Relaxed crystal structures

Sr5Sn3 (I4/mcm), relaxed in PBE:
{"group": "I4/mcm", "cell": {"a": 8.614, "c": 16.514}, "sites": [["Sr", "4c", 0, 0, 0], ["Sr", "16l", 0.1768, 0.6768, 0.1417], ["Sn", "4a", 0, 0, 0.25], ["Sn", "8h", 0.3791, 0.8791, 0]]}

SrMgSn (Pnma), relaxed in PBE:
{"group": "Pnma", "cell": {"a": 8.228, "b": 4.904, "c": 8.924}, "sites": [["Sr", "4c", 0.5115, 0.25, 0.6889], ["Mg", "4c", 0.6481, 0.25, 0.0673], ["Sn", "4c", 0.2778, 0.25, 0.1082]]}

SrCaSn (Pnma), relaxed in PBE:
{"group": "Pnma", "cell": {"a": 8.461, "b": 5.186, "c": 9.671}, "sites": [["Sr", "4c", 0.5217, 0.25, 0.682], ["Ca", "4c", 0.649, 0.25, 0.0701], ["Sn", "4c", 0.2643, 0.25, 0.1099]]}

Sr2Sn (Fm-3m), relaxed in PBE:
{"group": "Fm-3m", "cell": {"a": 8.037}, "sites": [["Sr", "8c", 0.25, 0.25, 0.25], ["Sn", "4a", 0, 0, 0]]}

Sr2HgSn (Fm-3m), relaxed in PBE:
{"group": "Fm-3m", "cell": {"a": 8.106}, "sites": [["Sr", "8c", 0.25, 0.25, 0.25], ["Sn", "4a", 0, 0, 0], ["Hg", "4b", 0.5, 0.5, 0.5]]}

Sr4HgSn2 (R-3m), relaxed in PBE:
{"group": "R-3m", "cell": {"a": 5.711, "c": 27.923}, "sites": [["Hg", "3a", 0, 0, 0], ["Sr", "6c", 0, 0, 0.1244], ["Sr", "6c", 0, 0, 0.3747], ["Sn", "6c", 0, 0, 0.2488]]}

Sr2Sn (P-62m), relaxed in PBE:
{"group": "P-62m", "cell": {"a": 8.859, "c": 5.169}, "sites": [["Sr", "3f", 0.2558, 0, 0], ["Sr", "3g", 0.5834, 0, 0.5], ["Sn", "1b", 0, 0, 0.5], ["Sn", "2c", "1/3", "2/3", 0]]}

BaSrSn (Pnma), relaxed in PBE:
{"group": "Pnma", "cell": {"a": 8.947, "b": 5.487, "c": 10.23}, "sites": [["Ba", "4c", 0.5237, 0.25, 0.6793], ["Sr", "4c", 0.6473, 0.25, 0.0739], ["Sn", "4c", 0.2622, 0.25, 0.1075]]}

NaSr2InSn2 (Pmc21), no spin, relaxed in PBE:
{"group": "Pmc2_1", "cell": {"a": 4.927, "b": 9.363, "c": 8.271}, "sites": [["Sr", "2a", 0, 0.4308, 0.5115], ["In", "2a", 0, 0.8189, 0.6331], ["Sn", "2a", 0, 0.8724, 0.2585], ["Sr", "2b", 0.5, 0.056, 0.4734], ["Na", "2b", 0.5, 0.6845, 0.3419], ["Sn", "2b", 0.5, 0.6461, 0.7297]]}

NaSr5Sn2Bi (Imm2), relaxed in PBE:
{"group": "Imm2", "cell": {"a": 5.623, "b": 16.969, "c": 8.006}, "sites": [["Bi", "2a", 0, 0, 0], ["Sn", "4d", 0, 0.3319, 0.0155], ["Na", "2b", 0, 0.5, 0.7638], ["Sr", "2b", 0, 0.5, 0.2462], ["Sr", "4d", 0, 0.1585, 0.266], ["Sr", "4d", 0, 0.1729, 0.7599]]}
